Relaxed structures from a DFT study of these cases:
- tricarbonyl(trimethylenemethane)ruthenium adsorbed on a full inhibitor layer of butylphosphonic acid (bound by BuPO3H2 → PC4H10O3* + ½ H2; 5.9 per nm²) on bare Mo(110)
- the reaction [C4H10O3P]* + Ru(tmm)(CO)3 → [C4H10O3P]Ru(tmm)(CO)2* + CO (Ru(tmm)(CO)3 = tricarbonyl(trimethylenemethane)ruthenium) at a full inhibitor layer of butylphosphonic acid (bound by BuPO3H2 → PC4H10O3* + ½ H2; 5.9 per nm²) on bare Mo(110)
- the reaction Ru(tmm)(CO)3 → Ru(tmm)(CO)2* + CO* (Ru(tmm)(CO)3 = tricarbonyl(trimethylenemethane)ruthenium) at a full inhibitor layer of butylphosphonic acid (bound by BuPO3H2 → PC4H10O3* + ½ H2; 5.9 per nm²) on bare Mo(110)
- the reaction Ru(tmm)(CO)3 → C7H5O3Ru* + H* (by C-H scission; Ru(tmm)(CO)3 = tricarbonyl(trimethylenemethane)ruthenium) at a full inhibitor layer of butylphosphonic acid (bound by BuPO3H2 → PC4H10O3* + ½ H2; 5.9 per nm²) on bare Mo(110)
- tricarbonyl(trimethylenemethane)ruthenium adsorbed on a full inhibitor layer of butylphosphonic acid (bound by BuPO3H2 → PC4H10O3* + ½ H2; 5.9 per nm²), less one molecule per cell, on bare Mo(110)
- the reaction [C4H10O3P]* + Ru(tmm)(CO)3 → [C4H10O3P]Ru(tmm)(CO)2* + CO (Ru(tmm)(CO)3 = tricarbonyl(trimethylenemethane)ruthenium) at a full inhibitor layer of butylphosphonic acid (bound by BuPO3H2 → PC4H10O3* + ½ H2; 5.9 per nm²), less one molecule per cell, on bare Mo(110)
- the reaction Ru(tmm)(CO)3 → C7H5O3Ru* + H* (by C-H scission; Ru(tmm)(CO)3 = tricarbonyl(trimethylenemethane)ruthenium) at a full inhibitor layer of butylphosphonic acid (bound by BuPO3H2 → PC4H10O3* + ½ H2; 5.9 per nm²), less one molecule per cell, on bare Mo(110)
- the reaction Ru(tmm)(CO)3 → Ru(tmm)(CO)2* + CO* (Ru(tmm)(CO)3 = tricarbonyl(trimethylenemethane)ruthenium) at a full inhibitor layer of butylphosphonic acid (bound by BuPO3H2 → PC4H10O3* + ½ H2; 5.9 per nm²), less one molecule per cell, on bare Mo(110)

They can include metastable forms and reference structures, such as a clean host or a free molecule. Learned potentials proposed many of the starting structures, and made any amorphous part.

A slab (C39H86Mo88O27P8Ru), relaxed in r2SCAN+rVV10 with the first 44 atoms held:
249
Lattice="12.9631 0 0 -6.1003 11.8623 0 0 0 32.5" pbc="T T F"
Mo 6.482 0 6
Mo 9.15 0.539 6
Mo 11.819 1.078 6
Mo 1.525 1.618 6
Mo 4.194 2.157 6
Mo 6.863 2.696 6
Mo 9.532 3.235 6
Mo -0.762 3.774 6
Mo 1.906 4.314 6
Mo 4.575 4.853 6
Mo 7.244 5.392 6
Mo -3.05 5.931 6
Mo -0.381 6.47 6
Mo 2.288 7.01 6
Mo 4.957 7.549 6
Mo 7.625 8.088 6
Mo -2.669 8.627 6
Mo 0 9.166 6
Mo 2.669 9.706 6
Mo 5.338 10.245 6
Mo -4.957 10.784 6
Mo -2.288 11.323 6
Mo 0 0 8.223
Mo 2.669 0.539 8.223
Mo 5.338 1.078 8.223
Mo 8.007 1.618 8.223
Mo 10.676 2.157 8.223
Mo 0.381 2.696 8.223
Mo 3.05 3.235 8.223
Mo 5.719 3.774 8.223
Mo 8.388 4.314 8.223
Mo -1.906 4.853 8.223
Mo 0.763 5.392 8.223
Mo 3.431 5.931 8.223
Mo 6.1 6.47 8.223
Mo 8.769 7.01 8.223
Mo -1.525 7.549 8.223
Mo 1.144 8.088 8.223
Mo 3.813 8.627 8.223
Mo 6.482 9.166 8.223
Mo -3.813 9.706 8.223
Mo -1.144 10.245 8.223
Mo 1.525 10.784 8.223
Mo 4.194 11.323 8.223
Mo 4.193 2.14 10.449
Mo -0.758 3.767 10.449
Mo 4.562 4.858 10.423
Mo 7.239 5.38 10.434
Mo 2.286 7.013 10.442
Mo 4.946 7.549 10.449
Mo 7.632 8.095 10.435
Mo 6.479 0.003 10.466
Mo 9.168 0.535 10.464
Mo 11.815 1.08 10.469
Mo 1.523 1.607 10.452
Mo 6.877 2.7 10.464
Mo 9.534 3.235 10.463
Mo 1.894 4.311 10.466
Mo 9.917 5.915 10.463
Mo -0.382 6.486 10.47
Mo -2.66 8.624 10.453
Mo -0.003 9.17 10.505
Mo 2.664 9.717 10.467
Mo 5.345 10.246 10.455
Mo -4.954 10.793 10.454
Mo -2.281 11.317 10.457
Mo 5.729 3.817 12.51
Mo 8.782 6.976 12.488
Mo 2.724 0.586 12.597
Mo 5.275 1.106 12.639
Mo 8.029 1.64 12.559
Mo 0.415 2.655 12.633
Mo 2.98 3.284 12.574
Mo -1.912 4.869 12.582
Mo 0.73 5.431 12.611
Mo 3.487 5.9 12.591
Mo 6.012 6.448 12.571
Mo 1.183 8.106 12.644
Mo 3.784 8.6 12.622
Mo 6.559 9.109 12.559
Mo -3.856 9.708 12.614
Mo -1.103 10.257 12.613
Mo 4.241 11.293 12.644
Mo 6.876 11.791 12.646
Mo 10.722 2.187 12.662
Mo 8.354 4.315 12.731
Mo -1.608 7.545 12.745
Mo 1.509 10.871 12.686
O 5.463 2.567 14.38
O 6.411 7.779 14.37
O 3.253 4.68 14.484
O 8.428 5.802 14.476
O -1.372 8.881 14.478
O 7.991 2.778 14.552
O -2.039 6.065 14.6
O 0.529 2.408 14.81
O 1.091 8.438 14.771
O -3.883 9.912 14.791
O 4.265 11.202 14.793
O 2.509 0.597 14.917
H 1.885 1.382 14.939
O 10.936 2.298 14.875
O 0.849 5.376 14.856
O 3.993 8.361 14.853
O 1.751 11.369 14.864
O -5.891 11.533 14.9
P 6.653 2.896 15.293
H 6.987 5.016 15.297
P 9.616 6.173 15.393
P 5.393 8.209 15.441
H -3.629 8.396 15.434
P -4.494 11.178 15.361
P 2.23 5.222 15.494
H 2.969 7.313 15.494
P -0.194 8.842 15.472
H 5.675 10.341 15.537
P -0.74 2.579 15.648
H -0.214 4.666 15.616
H 0.575 10.816 15.606
H 9.833 1.621 15.724
P 3.054 11.46 15.671
O 6.525 4.36 15.872
O -3.584 7.589 16.018
O 2.698 6.575 16.115
O 5.869 9.548 16.096
O -0.102 10.265 16.13
O -0.746 4.033 16.216
O 9.304 1.011 16.334
H 6.578 0.851 16.393
H 9.466 4.102 16.477
H 5.156 6.11 16.489
H -0.815 6.812 16.508
C 6.528 1.879 16.749
H 1.844 3.226 16.746
H 2.591 9.414 16.737
H 11.993 0.554 16.841
C 9.635 5.12 16.847
C 5.518 7.084 16.818
H 4.377 1.975 16.926
C -0.421 7.759 16.882
C 2.252 4.21 16.982
H 6.598 6.987 16.979
C -0.678 1.565 17.131
C 2.978 10.372 17.096
C -4.165 11.147 17.136
H 3.317 4.069 17.193
H -2.298 5.127 17.201
H 0.611 7.55 17.188
H -3.102 10.87 17.169
H 0.376 1.522 17.419
H 7.42 2.048 17.356
H 4.014 10.2 17.401
H 1.89 0.317 17.491
C 5.257 2.08 17.569
H 7.655 5.347 17.713
H 8.033 9.205 17.688
H -2.264 8.421 17.807
H 3.778 7.731 17.926
H 10.434 2.235 18.019
H 5.239 3.095 17.985
H 0.501 5.02 17.954
C 8.699 5.448 18.013
C -4.978 10.238 18.05
H 6.931 10.522 18.014
H 1.14 11.101 17.97
C 4.833 7.518 18.112
C -1.214 8.28 18.078
C 1.553 4.843 18.189
H 5.126 0.056 18.257
C 11.467 2.056 18.321
H 8.851 6.487 18.329
C 2.164 10.888 18.281
H 2.002 5.821 18.39
H -0.825 9.259 18.381
H 5.289 8.444 18.478
H 2.59 11.83 18.642
C 5.195 1.057 18.699
H -1.098 3.012 18.674
H 8.849 3.473 18.838
H 4.516 5.507 18.788
H -1.423 6.309 18.907
H 1.745 8.919 19.029
H 11.072 0.088 19.078
H 3.084 1.309 19.127
H 1.274 2.975 19.232
C 8.976 4.505 19.183
C 4.947 6.437 19.178
C -1.102 7.302 19.244
H 6.139 1.081 19.256
C 1.648 3.984 19.445
H 6.005 6.23 19.36
C 2.127 9.871 19.417
C 11.487 1.033 19.451
H 10.03 4.593 19.472
H -0.045 7.195 19.512
H -3.438 9.995 19.535
C -4.489 10.304 19.491
H 12.525 0.822 19.73
C 4.04 1.289 19.655
H 2.701 3.864 19.72
H 3.148 9.669 19.761
H -4.516 11.343 19.836
H 7.602 8.401 20.071
H 4.149 2.245 20.17
H 7.045 4.51 20.178
H -2.971 7.761 20.244
H 3.202 7.018 20.326
H 0.235 10.503 20.256
H 3.984 0.506 20.414
H 9.658 1.666 20.432
H -0.189 4.664 20.378
C 8.09 4.737 20.398
C 7.627 9.439 20.415
H 6.595 9.8 20.441
C 4.264 6.814 20.485
C -1.903 7.705 20.47
C 0.875 4.576 20.616
C 1.264 10.329 20.584
C 10.709 1.49 20.677
H 8.142 5.776 20.736
H -1.588 8.686 20.836
H 1.24 5.576 20.862
H 4.711 7.715 20.914
H 1.638 11.266 21.006
H 11.118 2.425 21.072
H 8.394 4.102 21.233
H 4.346 6.015 21.225
H -1.772 6.99 21.286
H 8.006 9.44 21.44
H 1.24 9.584 21.384
H 10.748 0.747 21.477
H 0.966 3.957 21.51
O 1.128 1.301 21.805
H -2.653 10.376 22.161
H -0.921 10.925 22.442
C 1.986 1.168 22.552
O 5.467 2.759 22.567
C -1.933 10.845 22.821
C 4.68 2.063 23.02
Ru 3.409 0.855 23.788
H -4.256 10.337 24.029
C -2.138 10.762 24.234
C -3.506 10.813 24.648
H -0.208 11.638 24.695
C -1.236 11.542 25.023
C 2.789 2.029 25.167
H -3.729 10.872 25.706
O 2.419 2.707 26.01
H -1.405 11.615 26.09

A slab (C32H80Mo88O24P8), relaxed in r2SCAN+rVV10 with the first 44 atoms held:
232
Lattice="12.9631 0 0 -6.1003 11.8623 0 0 0 30" pbc="T T F"
Mo 6.482 0 6
Mo 9.15 0.539 6
Mo 11.819 1.078 6
Mo 1.525 1.618 6
Mo 4.194 2.157 6
Mo 6.863 2.696 6
Mo 9.532 3.235 6
Mo -0.762 3.774 6
Mo 1.906 4.314 6
Mo 4.575 4.853 6
Mo 7.244 5.392 6
Mo -3.05 5.931 6
Mo -0.381 6.47 6
Mo 2.288 7.01 6
Mo 4.957 7.549 6
Mo 7.625 8.088 6
Mo -2.669 8.627 6
Mo 0 9.166 6
Mo 2.669 9.706 6
Mo 5.338 10.245 6
Mo -4.957 10.784 6
Mo -2.288 11.323 6
Mo 0 0 8.223
Mo 2.669 0.539 8.223
Mo 5.338 1.078 8.223
Mo 8.007 1.618 8.223
Mo 10.676 2.157 8.223
Mo 0.381 2.696 8.223
Mo 3.05 3.235 8.223
Mo 5.719 3.774 8.223
Mo 8.388 4.314 8.223
Mo -1.906 4.853 8.223
Mo 0.763 5.392 8.223
Mo 3.431 5.931 8.223
Mo 6.1 6.47 8.223
Mo 8.769 7.01 8.223
Mo -1.525 7.549 8.223
Mo 1.144 8.088 8.223
Mo 3.813 8.627 8.223
Mo 6.482 9.166 8.223
Mo -3.813 9.706 8.223
Mo -1.144 10.245 8.223
Mo 1.525 10.784 8.223
Mo 4.194 11.323 8.223
Mo -0.759 3.767 10.449
Mo 4.563 4.859 10.423
Mo 7.239 5.379 10.436
Mo 2.286 7.013 10.441
Mo 4.947 7.55 10.449
Mo 7.632 8.095 10.436
Mo 6.479 0.003 10.467
Mo 9.168 0.535 10.465
Mo 11.815 1.08 10.469
Mo 1.522 1.607 10.451
Mo 4.194 2.14 10.45
Mo 6.876 2.7 10.466
Mo 9.533 3.235 10.465
Mo 1.894 4.311 10.465
Mo 9.916 5.915 10.464
Mo -0.383 6.486 10.47
Mo -2.66 8.624 10.455
Mo -0.002 9.171 10.506
Mo 2.664 9.717 10.468
Mo 5.345 10.246 10.455
Mo -4.954 10.793 10.455
Mo -2.28 11.317 10.458
Mo 5.728 3.816 12.513
Mo 8.782 6.979 12.488
Mo 2.724 0.587 12.596
Mo 5.275 1.106 12.641
Mo 8.027 1.643 12.564
Mo 0.413 2.657 12.634
Mo 2.98 3.284 12.573
Mo -1.912 4.87 12.585
Mo 0.728 5.43 12.608
Mo 3.488 5.902 12.588
Mo 6.013 6.448 12.572
Mo 1.184 8.107 12.646
Mo 3.783 8.6 12.621
Mo 6.559 9.11 12.558
Mo -3.857 9.71 12.616
Mo -1.104 10.256 12.615
Mo 4.241 11.294 12.644
Mo 6.875 11.792 12.648
Mo 10.72 2.19 12.663
Mo 8.352 4.316 12.733
Mo -1.607 7.546 12.746
Mo 1.508 10.871 12.687
O 5.453 2.564 14.388
O 6.412 7.777 14.369
O 3.257 4.691 14.474
O 8.428 5.803 14.477
O -1.369 8.878 14.484
O 7.98 2.771 14.561
O -2.038 6.065 14.599
O 0.525 2.41 14.809
O 1.094 8.437 14.773
O -3.878 9.922 14.795
O 4.265 11.205 14.79
O 2.514 0.606 14.916
H 1.89 1.39 14.936
O 10.932 2.303 14.877
O 0.851 5.379 14.854
O 3.993 8.359 14.853
O 1.751 11.37 14.865
O -5.887 11.54 14.906
P 6.643 2.891 15.303
H 6.977 5.01 15.302
P 9.616 6.176 15.391
P 5.394 8.209 15.438
H -3.623 8.401 15.432
P -4.488 11.188 15.364
P 2.233 5.226 15.487
H 2.972 7.315 15.5
P -0.19 8.839 15.477
H 5.691 10.342 15.53
P -0.743 2.583 15.648
H -0.214 4.669 15.614
H 0.577 10.813 15.61
H 9.83 1.621 15.726
P 3.055 11.459 15.669
O 6.518 4.355 15.881
O -3.581 7.593 16.016
O 2.697 6.575 16.118
O 5.873 9.548 16.092
O -0.097 10.261 16.136
O -0.745 4.038 16.216
O 9.306 1.008 16.336
H 6.565 0.846 16.405
H 9.466 4.108 16.481
H 5.158 6.112 16.489
H -0.807 6.807 16.514
H 1.865 3.213 16.708
H 2.598 9.41 16.731
H 11.982 0.562 16.848
C 6.528 1.875 16.763
C 9.635 5.127 16.848
C 5.519 7.087 16.817
C -0.412 7.754 16.888
H 4.381 1.964 17.011
C 2.267 4.196 16.959
H 6.598 6.991 16.981
C -0.684 1.573 17.134
C 2.985 10.367 17.091
C -4.158 11.157 17.14
H 3.334 4.059 17.162
H -2.297 5.136 17.202
H 0.621 7.545 17.192
H -3.099 10.868 17.175
H 7.435 2.036 17.348
H 0.37 1.524 17.423
H 4.022 10.195 17.39
H 1.908 0.328 17.499
C 5.282 2.075 17.623
H 7.656 5.351 17.713
H 8.014 9.222 17.665
H -2.255 8.411 17.814
H 3.774 7.732 17.919
H 10.426 2.245 18.009
H 5.273 3.091 18.036
H 0.517 4.978 17.959
C 8.7 5.461 18.012
C -4.986 10.25 18.041
H 6.927 10.546 18.003
H 1.15 11.083 17.98
C 4.828 7.521 18.108
C -1.205 8.274 18.085
C 1.57 4.796 18.184
H 5.172 0.052 18.315
C 11.458 2.075 18.318
H 8.845 6.503 18.318
C 2.177 10.876 18.283
H 2.019 5.768 18.414
H -0.819 9.255 18.385
H 5.282 8.447 18.475
H 2.601 11.82 18.642
H -1.112 3.039 18.657
C 5.268 1.051 18.756
H 4.516 5.508 18.782
H 8.862 3.495 18.853
H -1.389 6.303 18.919
H 1.766 8.907 19.03
H 11.095 0.109 19.099
H 1.314 2.887 19.143
C 8.983 4.531 19.189
C 4.939 6.441 19.176
H 6.24 1.068 19.261
H 3.184 1.302 19.304
C -1.092 7.303 19.257
C 1.677 3.89 19.404
H 5.996 6.239 19.367
C 2.157 9.857 19.416
C 11.471 1.073 19.467
H 10.037 4.628 19.476
H -0.037 7.216 19.545
H -3.454 9.982 19.53
C -4.506 10.285 19.486
H 2.731 3.77 19.67
H 3.184 9.65 19.739
H -0.457 0.893 19.783
C 4.167 1.276 19.778
H -4.541 11.315 19.858
H 7.596 8.361 19.998
H 7.055 4.535 20.184
H -2.988 7.727 20.215
H 4.307 2.224 20.303
H 3.18 7.011 20.31
H 0.282 10.487 20.302
H 9.593 1.675 20.366
H -0.165 4.513 20.369
C 8.099 4.769 20.404
C 7.609 9.388 20.377
H 6.573 9.738 20.4
H 4.153 0.48 20.527
C 4.243 6.815 20.477
C -1.925 7.698 20.465
C 0.899 4.413 20.603
C 1.319 10.311 20.602
C 10.637 1.53 20.656
H 8.145 5.811 20.733
H -1.645 8.689 20.832
H 1.261 5.398 20.908
H 4.68 7.719 20.908
H 11.004 2.482 21.047
H 1.704 11.245 21.02
H 8.409 4.142 21.242
H 4.324 6.018 21.22
H -1.796 6.99 21.287
H 7.978 9.363 21.404
H 1.313 9.565 21.4
H 10.659 0.802 21.469
H 0.992 3.743 21.46
